Relaxed point defects in Sr3MoO6 (R-3)

Each is one defect in a periodic cell, named by the atoms that it adds and removes. Nearby atoms may have rearranged, and its site needn't be the most stable one. Unless it was free, the lattice is the bulk crystal's, which may come from another functional.

Sr in place of one Mo atom (Mo15O96Sr49, charge -4), relaxed in r2SCAN:
160
Lattice="9.818 5.6684 7.6325 -9.818 5.6684 7.6325 0 -11.3368 7.6325" pbc="T T T"
Mo 0 0 0.009
O -1.304 -1.741 4.557
O 2.16 -0.259 4.557
O -0.856 2.001 4.556
O 1.006 -4.487 4.823
O -4.387 1.373 4.825
O 3.383 3.114 4.824
Sr 2.51 -2.453 5.295
Sr -3.379 -0.947 5.296
Sr 0.869 3.401 5.295
Sr 0 0 5.726
Sr -0.869 -3.4 6.16
Sr 3.379 0.947 6.159
Sr -2.509 2.453 6.16
O -3.384 -3.115 6.631
O 4.388 -1.374 6.63
O -1.006 4.489 6.632
O 0.856 -1.999 6.897
O -2.159 0.259 6.897
O 1.303 1.742 6.897
Mo -4.917 -2.848 7.685
Mo 4.926 -2.832 7.685
Mo -0.009 5.682 7.686
O -1.004 -6.913 8.438
O 1.605 -5.835 8.435
O -5.858 1.529 8.436
O 6.49 2.589 8.438
O -5.485 4.326 8.438
O 4.252 4.309 8.436
O -0.668 -4.18 8.562
O 3.954 1.513 8.56
O -3.287 2.668 8.561
O 0.963 -10.092 8.715
O -9.22 4.212 8.715
O 8.258 5.879 8.715
O -4.36 -4.323 8.837
O 5.924 -1.61 8.834
O -1.564 5.937 8.839
O 3.434 -2.63 8.861
O -3.996 -1.655 8.859
O 0.563 4.288 8.861
Sr 2.457 -8.13 9.096
Sr -3.391 -6.539 9.107
Sr 0.964 -2.337 9.117
Sr -2.506 0.335 9.117
Sr 7.359 0.335 9.106
Sr -8.268 1.939 9.095
Sr 1.542 2.003 9.117
Sr -3.968 6.206 9.106
Sr 5.812 6.191 9.096
Mo -0.001 -5.668 9.544
Mo -4.908 2.835 9.544
Mo 4.909 2.834 9.544
Sr -0.964 -8.999 9.969
Sr 3.392 -4.797 9.982
Sr -2.457 -3.206 9.994
Sr -5.85 -0.537 9.982
Sr 4.005 -0.523 9.993
Sr -1.548 3.73 9.994
Sr 8.276 3.665 9.97
Sr -7.312 5.334 9.97
Sr 2.459 5.334 9.983
O -3.435 -8.706 10.226
O 9.256 1.38 10.226
O -5.822 7.324 10.229
O 4.36 -7.013 10.253
O -8.253 -0.268 10.251
O 3.893 7.279 10.255
O -0.963 -1.244 10.373
O 1.559 -0.21 10.372
O -0.597 1.457 10.373
O 0.667 -7.155 10.526
O -6.529 3.001 10.527
O 5.863 4.155 10.528
O 1.004 -4.422 10.65
O -4.331 1.342 10.65
O 3.327 3.079 10.649
O -1.606 -5.5 10.654
O 5.565 1.359 10.653
O -3.959 4.14 10.653
Mo 0 0.001 11.446
O -5.902 -4.111 12.298
O 3.909 -4.108 12.295
O -3.3 -3.066 12.303
O 6.511 -3.055 12.298
O -5.512 -1.331 12.294
O 4.306 -1.324 12.303
O -1.006 4.392 12.303
O 1.603 5.44 12.294
O -0.61 7.168 12.299
O -3.993 -7.248 12.51
O 8.273 0.166 12.511
O -4.28 7.081 12.512
O 5.888 -7.243 12.563
O -9.215 -1.478 12.559
O 0.59 -1.453 12.618
O -1.554 0.217 12.618
O 0.964 1.239 12.617
O 3.328 8.718 12.562
Sr -2.441 -5.352 12.933
Sr 7.365 -5.325 12.925
Sr -8.295 -3.716 12.925
Sr 1.507 -3.714 12.935
Sr -3.971 0.553 12.934
Sr 5.856 0.563 12.932
Sr 2.463 3.164 12.933
Sr -3.415 4.791 12.932
Sr 0.929 9.041 12.925
Mo -4.909 -2.833 13.361
Mo 4.908 -2.834 13.361
Mo 0 5.668 13.361
Sr -5.845 -6.219 13.787
Sr 3.962 -6.231 13.789
Sr 8.309 -1.952 13.787
Sr -1.52 -1.948 13.798
Sr -7.378 -0.316 13.788
Sr 2.448 -0.342 13.798
Sr -0.928 2.292 13.797
Sr 3.415 6.547 13.789
Sr -2.463 8.17 13.788
O -8.265 -5.884 14.103
O 9.227 -4.216 14.103
O -0.963 10.099 14.104
O 1.544 -5.834 14.21
O -0.605 -4.189 14.164
O -5.825 1.58 14.211
O 3.93 1.574 14.161
O -3.327 2.62 14.161
O 4.28 4.256 14.209
O -4.304 -4.335 14.428
O 5.509 -4.343 14.42
O -6.517 -2.599 14.42
O 3.305 -2.612 14.424
O -3.915 -1.556 14.424
O 5.907 -1.559 14.427
O 0.61 4.169 14.424
O -1.602 5.895 14.428
O 1.008 6.943 14.42
O -0.972 -1.286 16.106
O 1.599 -0.198 16.106
O -0.628 1.484 16.105
O 0.948 -4.384 16.449
O -4.268 1.373 16.448
O 3.322 3.013 16.448
Sr 2.437 -2.478 16.716
Sr -3.365 -0.872 16.716
Sr 0.927 3.35 16.716
Mo 0 0 17.178
Sr -0.925 -3.35 17.639
Sr 3.364 0.874 17.638
Sr -2.439 2.478 17.638
O -3.321 -3.011 17.907
O 4.267 -1.372 17.907
O -0.947 4.384 17.905
O 0.971 1.286 18.25
O 0.628 -1.483 18.25
O -1.599 0.199 18.25
Mo -4.901 -2.82 19.037
Mo 4.892 -2.837 19.037
Mo 0.009 5.655 19.035
